Relaxed structures: I41/amd GdVO4(100) on I41/amd YPO4(100)

1 cell of GdVO4(100) on 1 of YPO4(100), with [001] along [001]; the film is strained by −4.2% and −4.7% in the plane and +2.6% along its normal. The learned potential PET-MAD placed the film on the substrate, for up to three pairs of terminations. DFT then relaxed up to 6 Å on each side of the interface, with the rest of the substrate held and the rest of the film rigid, and the same atoms of each slab alone.

The strained slab of I41/amd GdVO4(100) alone (12 Gd, 48 O and 12 V atoms), relaxed in r2SCAN+rVV10:
72
Lattice="6.0219 0 0 0 6.8611 0 0 0 34.56" pbc="T T F"
O 5.723 0.001 6.784
O 4.813 3.423 6.784
O 3.471 1.276 7.95
O 1.043 4.706 7.938
O 3.471 5.579 7.94
O 1.042 2.149 7.95
V 5.93 3.428 7.997
V 4.606 6.858 7.997
Gd 2.968 3.428 8.191
Gd 1.546 6.857 8.191
O 4.997 3.432 9.436
O 5.538 6.854 9.436
O 2.59 3.432 10.43
O 1.924 6.858 10.43
Gd 4.575 3.429 11.744
Gd 5.96 6.86 11.744
O 4.027 1.288 11.788
O 0.487 2.14 11.788
V 1.568 3.43 11.78
O 0.485 4.718 11.789
O 4.028 5.571 11.79
V 2.946 6.859 11.78
O 2.57 3.432 13.121
O 1.943 6.858 13.121
O 5.581 0 14.092
O 4.954 3.43 14.093
V 4.568 0.001 15.443
O 3.47 1.284 15.442
O 1.04 2.144 15.439
Gd 2.97 3.43 15.443
V 5.967 3.429 15.443
O 1.039 4.716 15.447
O 3.476 5.575 15.444
Gd 1.543 6.86 15.443
O 5.581 0.002 16.795
O 4.954 3.427 16.794
O 1.943 -0.001 17.766
O 2.57 3.43 17.765
Gd 5.981 -0.001 19.117
O 4.05 1.285 19.121
O 0.465 2.145 19.118
V 1.557 3.431 19.116
Gd 4.554 3.429 19.116
O 0.459 4.715 19.116
O 4.051 5.574 19.112
V 2.956 6.86 19.117
O 2.57 3.432 20.468
O 1.943 6.858 20.468
O 5.581 0 21.439
O 4.954 3.43 21.44
V 4.56 0 22.768
O 3.474 1.289 22.757
O 1.039 2.139 22.752
Gd 2.964 3.429 22.788
V 5.977 3.43 22.767
O 1.04 4.721 22.76
O 3.477 5.57 22.761
Gd 1.552 6.86 22.791
O 5.597 0.002 24.106
O 4.941 3.426 24.105
O 1.982 0 25.077
O 2.535 3.423 25.073
Gd 4.54 3.426 26.316
Gd 5.996 6.857 26.316
V 1.578 3.426 26.497
V 2.938 6.858 26.501
O 4.077 1.275 26.564
O 0.442 2.149 26.557
O 0.44 4.704 26.552
O 4.075 5.579 26.554
O 2.71 3.429 27.699
O 1.803 6.856 27.701
